Relaxed surfaces of Tl2Ge2O7 (C2/m)

Miller indices refer to the conventional cell with roughly a = 6.8 Å, b = 9.1 Å, c = 5.0 Å, beta = 102.0°. A slab's termination, or an adsorbate's site, needn't be the most stable one. Unless it was free, the lattice is the bulk crystal's, which may come from another functional.

A (111) slab (8 Ge, 28 O and 8 Tl atoms), relaxed in r2SCAN:
44
Lattice="5.6754 0 0 0.7 8.0114 0 0 0 26.9419" pbc="T T F"
O 4.299 1.351 7.372
O 3.889 5.306 7.735
O 1.736 7.155 7.948
O 1.349 4.225 7.957
Tl 5.052 3.553 8.109
Ge 5.412 0.289 8.292
Ge 2.348 5.515 8.53
O 0.66 1.662 8.92
Tl 2.659 1.155 9.013
O 4.9 7.612 9.358
O 3.686 2.952 9.771
O 2.56 5.651 10.294
O 2.197 0.498 11.2
O 5.373 4.506 11.299
Tl 4.319 6.69 11.269
Ge 4.354 3.071 11.387
O 5.187 1.598 11.724
Ge 0.777 0.492 12.206
Tl 1.57 4.937 12.313
O 6.236 6.99 12.265
O 3.073 3.278 12.556
O 3.14 6.302 13.1
O 1.197 0.971 13.842
O 1.264 3.995 14.386
Tl 2.767 2.336 14.629
O 3.776 0.283 14.677
Ge 3.56 6.781 14.736
O 4.826 5.675 15.218
O 4.64 2.767 15.643
Ge 5.659 4.202 15.555
Tl 5.694 0.583 15.673
O 2.14 6.775 15.742
O 1.777 1.622 16.648
O 0.651 4.321 17.171
O 5.813 7.672 17.584
Tl 1.678 6.118 17.928
O 3.677 5.611 18.022
Ge 1.989 1.758 18.412
Ge 4.601 6.984 18.65
Tl 4.961 3.72 18.833
O 2.601 0.118 18.994
O 2.988 3.048 18.985
O 0.448 1.967 19.207
O 5.714 5.922 19.57
